Relaxed structures from a DFT study of the aqueous cleavage of the Si-N bond of Si(OH)3-NHSiH3 (a cluster model of silicon nitride) by H3PO4 with H3O⁺; 3 further explicit waters, its parts already together

They can include metastable forms and fragments. Learned potentials proposed many of the starting structures.

The reactants' complex (19 H, 1 N, 11 O, 1 P and 2 Si atoms, charge +1, singlet), relaxed in B3LYP-D4 in a continuum of water:
34
pbc="F F F"
O 0.919 2.7 -0.774
Si 1.611 1.247 -0.773
O 2.869 1.347 -1.792
O 1.951 0.717 0.711
N 0.42 0.09 -1.519
Si 0.088 0.181 -3.317
O -1.069 -0.786 2.26
P -2.02 -0.935 1.036
O -3.456 -1.031 1.693
O -1.782 -2.361 0.438
O -1.902 0.163 0.03
O 0.003 1.454 2.683
O 1.621 -1.725 1.653
O 0.572 -2.609 -0.666
O -1.341 2.748 0.649
H 0.07 2.829 -0.265
H 3.575 0.682 -1.782
H 1.913 -0.235 1.02
H -0.493 0.194 -0.999
H -1.155 -0.584 -3.53
H -0.065 1.609 -3.648
H 1.249 -0.435 -3.983
H -0.667 0.166 2.451
H -4.195 -1.112 1.064
H -0.897 -2.505 -0.038
H -0.52 2.093 2.147
H 0.825 1.338 2.163
H 0.672 -0.904 -1.299
H 0.763 -1.609 2.108
H 2.239 -2.076 2.313
H 0.839 -3.424 -1.119
H 1.137 -2.519 0.138
H -2.036 3.415 0.542
H -1.736 1.875 0.405

The products' complex (19 H, 1 N, 11 O, 1 P and 2 Si atoms, charge +1, singlet), relaxed in B3LYP-D4 in a continuum of water:
34
pbc="F F F"
O 0.019 1.78 2.315
Si 0.743 0.337 2.357
O 1.419 0.056 3.807
O 1.924 0.133 1.264
N -0.992 -0.156 -2.395
Si 0.466 -1.176 -2.813
O -2.238 -2.537 1.921
P -1.28 -1.62 1.062
O -0.395 -0.858 2.102
O -2.027 -0.7 0.158
O -0.388 -2.642 0.318
O -1.941 1.992 0.519
O 2.189 1.777 -0.745
O -0.313 2.455 -1.613
O 2.109 -2.533 0.627
H -0.732 1.937 1.678
H 0.872 0.088 4.607
H 2.242 -1.567 0.784
H -1.732 -0.205 -3.108
H 0.948 -0.66 -4.108
H -0.012 -2.566 -2.902
H 1.426 -0.957 -1.722
H -3.007 -2.08 2.305
H -0.742 0.858 -2.278
H -2.138 1.032 0.386
H -2.778 2.42 0.753
H 2.021 0.778 0.492
H -0.954 2.465 -0.861
H 1.305 2.092 -1.062
H -1.429 -0.429 -1.481
H 2.667 2.577 -0.481
H -0.474 3.262 -2.125
H 2.57 -2.729 -0.204
H 0.651 -2.624 0.443

An intermediate (19 H, 1 N, 11 O, 1 P and 2 Si atoms, charge +1, singlet), relaxed in B3LYP-D4 in a continuum of water:
34
pbc="F F F"
O -1.933 -0.584 -2.44
Si -0.883 0.015 -1.308
O 0.477 -0.819 -0.823
O -1.066 1.588 -0.771
N 0.222 0.614 -2.848
Si 1.144 -0.683 -3.722
O -2.905 -2.356 1.522
P -1.74 -1.298 1.383
O -0.434 -2.015 1.498
O -2.019 -0.267 2.536
O -1.899 -0.557 0.044
O -0.851 1.998 1.884
O 1.332 -1.063 3.306
O 1.619 1.255 2.307
O 2.523 0.833 -0.049
H -2.7 -1.05 -2.077
H 0.368 -1.387 -0.027
H -0.684 2.313 -1.286
H 0.899 1.318 -2.525
H 2.461 -0.79 -3.068
H 0.38 -1.939 -3.657
H 1.29 -0.232 -5.123
H -3.809 -1.995 1.496
H 0.711 -1.5 2.668
H -1.613 0.643 2.381
H -0.977 1.974 0.897
H -1.183 2.854 2.197
H -0.387 1.116 -3.505
H 2.148 -1.587 3.287
H 1.532 0.316 2.74
H 2.023 1.109 1.37
H 0.68 1.609 2.173
H 3.39 0.4 -0.064
H 1.881 0.166 -0.393
